Relaxed crystal structures

GdHfRu6B4 (Pmmm), relaxed in r2SCAN:
{"group": "Pmmm", "cell": {"a": 3.004, "b": 5.469, "c": 9.372}, "sites": [["Gd", "1a", 0, 0, 0], ["Hf", "1g", 0, 0.5, 0.5], ["Ru", "1d", 0.5, 0, 0.5], ["Ru", "1f", 0.5, 0.5, 0], ["Ru", "4v", 0.5, 0.2611, 0.2623], ["B", "2q", 0, 0, 0.3299], ["B", "2r", 0, 0.5, 0.1654]]}

HfRu11 (P-62m), relaxed in r2SCAN:
{"group": "P-62m", "cell": {"a": 4.738, "c": 8.657}, "sites": [["Hf", "1a", 0, 0, 0], ["Ru", "2c", "1/3", "2/3", 0], ["Ru", "6i", 0.3415, 0, 0.2566], ["Ru", "1b", 0, 0, 0.5], ["Ru", "2d", "1/3", "2/3", 0.5]]}

HfRu9 (Pmma), relaxed in r2SCAN:
{"group": "Pmma", "cell": {"a": 4.324, "b": 13.958, "c": 4.706}, "sites": [["Hf", "2e", 0.25, 0, 0.2766], ["Ru", "4k", 0.25, 0.1147, 0.8154], ["Ru", "4k", 0.25, 0.2131, 0.3371], ["Ru", "4k", 0.25, 0.3071, 0.8345], ["Ru", "4k", 0.25, 0.4026, 0.333], ["Ru", "2f", 0.25, 0.5, 0.8331]]}

HfRu3B (P4/mbm), relaxed in r2SCAN:
{"group": "P4/mbm", "cell": {"a": 9.374, "c": 3.037}, "sites": [["Hf", "4g", 0.3233, 0.8233, 0], ["Ru", "2a", 0, 0, 0], ["Ru", "2c", 0, 0.5, 0.5], ["Ru", "8j", 0.2182, 0.0714, 0.5], ["B", "4g", 0.1216, 0.6216, 0]]}

HfRu7B (Pmma), relaxed in r2SCAN:
{"group": "Pmma", "cell": {"a": 11.946, "b": 2.877, "c": 7.116}, "sites": [["Hf", "2e", 0.25, 0, 0.29], ["B", "2e", 0.25, 0, 0.9329], ["Ru", "2f", 0.25, 0.5, 0.7151], ["Ru", "4j", 0.1141, 0.5, 0.0428], ["Ru", "4j", 0.0948, 0.5, 0.4412], ["Ru", "4i", 0.0523, 0, 0.7496]]}

TiRu7B (Pmma), no spin, relaxed in r2SCAN:
{"group": "Pmma", "cell": {"a": 11.723, "b": 2.821, "c": 7.086}, "sites": [["Ti", "2e", 0.25, 0, 0.2925], ["B", "2e", 0.25, 0, 0.9439], ["Ru", "2f", 0.25, 0.5, 0.7203], ["Ru", "4j", 0.1157, 0.5, 0.0517], ["Ru", "4j", 0.0992, 0.5, 0.44], ["Ru", "4i", 0.0515, 0, 0.7512]]}

HfRu5B (P2/m), no spin, relaxed in r2SCAN:
{"group": "P2/m", "cell": {"a": 6.752, "b": 2.928, "c": 9.585, "beta": 97.47}, "sites": [["Hf", "2m", 0.7264, 0, 0.1224], ["B", "2m", 0.1589, 0, 0.143], ["Ru", "1b", 0, 0.5, 0], ["Ru", "2n", 0.0493, 0.5, 0.2829], ["Ru", "2n", 0.3898, 0.5, 0.1435], ["Ru", "2n", 0.312, 0.5, 0.6227], ["Ru", "2m", 0.3652, 0, 0.3927], ["Ru", "1c", 0, 0, 0.5]]}

Hf5Ru11B4 (P4/m), relaxed in r2SCAN:
{"group": "P4/m", "cell": {"a": 9.415, "c": 3.073}, "sites": [["Hf", "4j", 0.3245, 0.8235, 0], ["Hf", "1a", 0, 0, 0], ["Ru", "1c", 0.5, 0.5, 0], ["Ru", "2f", 0, 0.5, 0.5], ["Ru", "4k", 0.2217, 0.0743, 0.5], ["Ru", "4k", 0.7167, 0.432, 0.5], ["B", "4j", 0.121, 0.6219, 0]]}

GdRu2 (P63/mmc), relaxed in r2SCAN:
{"group": "P6_3/mmc", "cell": {"a": 5.27, "c": 8.929}, "sites": [["Gd", "4f", "1/3", "2/3", 0.0664], ["Ru", "2a", 0, 0, 0], ["Ru", "6h", 0.83, 0.66, 0.25]]}
